Relaxed structures: Fm-3m LiBr(100) on Cm InGa3N4(010) [wurtzite (11-20)]

4 cells of LiBr(100) on 1 of InGa3N4(010), with [001] along [001]; the film is strained by +4.3% and −2.0% in the plane and −0.4% along its normal. The learned potential PET-MAD placed the film on the substrate, for up to three pairs of terminations. DFT then relaxed up to 6 Å on each side of the interface, with the rest of the substrate held and the rest of the film rigid, and the same atoms of each slab alone.

The interface (28 Br, 42 Ga, 14 In, 28 Li and 56 N atoms), relaxed in r2SCAN+rVV10:
168
Lattice="5.6767 0 0 0.0513 10.6655 0 0 0 53.76" pbc="T T F"
N 0.993 0.773 6.934
N 2.895 3.227 7.146
In 2.765 5.261 7.087
N 0.87 6.091 7.092
N 2.797 8.745 7.276
Ga 1.182 2.551 7.389
Ga 1.158 7.874 7.439
Ga 2.637 10.587 7.358
In 5.63 0.019 8.609
N 3.924 6.105 8.637
Ga 3.817 2.658 8.726
N 0.016 3.348 8.738
Ga 5.699 5.362 8.675
Ga 3.828 8.039 8.746
N 3.65 0.702 8.751
N 5.69 8.57 8.804
N 1.018 0.766 10.318
In 2.882 5.346 10.336
Ga 2.792 0.013 10.392
Ga 0.97 2.702 10.405
N 2.871 3.216 10.382
N 0.857 5.998 10.359
Ga 0.977 7.957 10.415
N 2.851 8.668 10.399
In 0.002 0 11.997
N 3.672 0.67 11.997
Ga 3.78 2.625 11.997
N 5.662 3.346 11.997
Ga 5.674 5.354 11.997
N 3.914 6.117 11.997
Ga 3.816 8.043 11.997
N 0.043 8.541 11.997
Ga 2.81 0.021 13.629
N 1.05 0.784 13.629
Ga 0.952 2.711 13.629
N 2.856 3.208 13.629
In 2.866 5.333 13.629
N 0.859 6.002 13.629
Ga 0.968 7.957 13.629
N 2.85 8.679 13.629
In 0.002 0 15.261
N 3.672 0.67 15.261
Ga 3.78 2.625 15.261
N 5.662 3.346 15.261
Ga 5.674 5.354 15.261
N 3.914 6.117 15.261
Ga 3.816 8.043 15.261
N 0.043 8.541 15.261
Ga 2.81 0.021 16.893
N 1.05 0.784 16.893
Ga 0.952 2.711 16.893
N 2.856 3.208 16.893
In 2.866 5.333 16.893
N 0.859 6.002 16.893
Ga 0.968 7.957 16.893
N 2.85 8.679 16.893
In 0.002 0 18.524
N 3.672 0.67 18.524
Ga 3.78 2.625 18.524
N 5.662 3.346 18.524
Ga 5.674 5.354 18.524
N 3.914 6.117 18.524
Ga 3.816 8.043 18.524
N 0.043 8.541 18.524
Ga 2.81 0.021 20.156
N 1.05 0.784 20.156
Ga 0.952 2.711 20.156
N 2.856 3.208 20.156
In 2.866 5.333 20.156
N 0.859 6.002 20.156
Ga 0.968 7.957 20.156
N 2.85 8.679 20.156
In 0.002 0 21.788
N 3.672 0.67 21.788
Ga 3.78 2.625 21.788
N 5.662 3.346 21.788
Ga 5.674 5.354 21.788
N 3.914 6.117 21.788
Ga 3.816 8.043 21.788
N 0.043 8.541 21.788
Ga 2.81 0.021 23.419
N 1.05 0.784 23.419
Ga 0.952 2.711 23.419
N 2.856 3.208 23.419
In 2.866 5.333 23.419
N 0.859 6.002 23.419
Ga 0.968 7.957 23.419
N 2.85 8.679 23.419
N 3.671 0.671 25.045
Ga 3.79 2.627 25.013
N 5.665 3.341 25.017
Ga 5.654 5.35 25.031
Ga 3.832 8.036 25.023
N 0.055 8.548 25.033
In 0.011 0.01 25.074
N 3.884 6.103 25.094
N 2.84 3.24 26.62
Ga 2.831 0.03 26.714
N 1.059 0.777 26.746
Ga 0.971 2.707 26.656
N 0.831 6.031 26.666
Ga 0.998 7.986 26.681
N 2.876 8.68 26.667
In 2.819 5.353 26.786
Ga 3.932 2.572 28.051
Ga 5.503 5.275 28.119
Ga 3.992 7.935 28.099
N 5.651 3.385 28.165
N 3.68 0.732 28.283
N 0.092 8.554 28.265
In 5.674 10.629 28.324
N 3.847 6.096 28.453
Li 0.579 3.189 30.083
Li 3.154 0.584 30.197
Li 0.658 8.281 30.153
Li 3.34 5.871 30.344
Br 3.243 3.248 30.507
Br 3.224 8.671 30.511
Br 0.705 5.81 30.565
Br 0.605 0.68 30.777
Br 3.394 5.891 33.239
Br 3.355 0.554 33.312
Br 0.509 3.231 33.334
Br 0.527 8.529 33.259
Li 3.319 3.208 33.373
Li 0.468 5.866 33.384
Li 3.35 8.559 33.361
Li 0.374 0.541 33.454
Br 0.501 0.552 36.019
Li 3.339 0.552 36.019
Li 0.513 3.218 36.019
Br 3.352 3.218 36.019
Br 0.526 5.884 36.019
Li 3.365 5.884 36.019
Li 0.539 8.551 36.019
Br 3.377 8.551 36.019
Li 0.501 0.552 38.73
Br 3.339 0.552 38.73
Br 0.513 3.218 38.73
Li 3.352 3.218 38.73
Li 0.526 5.884 38.73
Br 3.365 5.884 38.73
Br 0.539 8.551 38.73
Li 3.377 8.551 38.73
Br 0.501 0.552 41.441
Li 3.339 0.552 41.441
Li 0.513 3.218 41.441
Br 3.352 3.218 41.441
Br 0.526 5.884 41.441
Li 3.365 5.884 41.441
Li 0.539 8.551 41.441
Br 3.377 8.551 41.441
Br 3.338 0.546 44.109
Br 0.512 3.212 44.109
Br 3.364 5.878 44.109
Br 0.538 8.545 44.109
Li 0.52 0.552 44.194
Li 3.371 3.218 44.194
Li 0.545 5.885 44.194
Li 3.397 8.551 44.194
Li 3.343 0.559 46.66
Li 0.518 3.225 46.66
Li 3.369 5.891 46.66
Li 0.544 8.558 46.66
Br 0.505 0.555 46.889
Br 3.357 3.221 46.889
Br 0.531 5.888 46.889
Br 3.382 8.554 46.889

The strained slab of Fm-3m LiBr(100) alone (28 Br and 28 Li atoms), relaxed in r2SCAN+rVV10:
56
Lattice="5.6767 0 0 0.0513 10.6655 0 0 0 30.24" pbc="T T F"
Br 0.505 0.557 6.961
Br 3.356 3.223 6.961
Br 0.531 5.89 6.961
Br 3.382 8.556 6.961
Li 3.341 0.558 7.191
Li 0.516 3.224 7.191
Li 3.367 5.891 7.191
Li 0.542 8.557 7.191
Li 0.504 0.557 9.655
Br 3.343 0.556 9.742
Br 0.518 3.222 9.742
Li 3.355 3.224 9.655
Li 0.529 5.89 9.655
Br 3.369 5.888 9.742
Br 0.543 8.555 9.742
Li 3.381 8.557 9.655
Br 0.502 0.556 12.409
Li 3.341 0.556 12.409
Li 0.515 3.223 12.409
Br 3.354 3.223 12.409
Br 0.528 5.889 12.409
Li 3.366 5.889 12.409
Li 0.541 8.556 12.409
Br 3.379 8.556 12.409
Li 0.502 0.556 15.12
Br 3.341 0.556 15.12
Br 0.515 3.223 15.12
Li 3.354 3.223 15.12
Li 0.528 5.889 15.12
Br 3.366 5.889 15.12
Br 0.541 8.556 15.12
Li 3.379 8.556 15.12
Br 0.502 0.556 17.831
Li 3.341 0.556 17.831
Li 0.515 3.223 17.831
Br 3.354 3.223 17.831
Br 0.528 5.889 17.831
Li 3.366 5.889 17.831
Li 0.541 8.556 17.831
Br 3.379 8.556 17.831
Br 3.34 0.55 20.499
Br 0.514 3.217 20.499
Br 3.366 5.883 20.499
Br 0.54 8.55 20.499
Li 0.521 0.557 20.584
Li 3.373 3.223 20.584
Li 0.547 5.889 20.584
Li 3.398 8.556 20.584
Li 3.345 0.563 23.051
Li 0.52 3.23 23.051
Li 3.371 5.896 23.051
Li 0.545 8.563 23.051
Br 0.507 0.56 23.279
Br 3.358 3.226 23.279
Br 0.533 5.893 23.279
Br 3.384 8.559 23.279
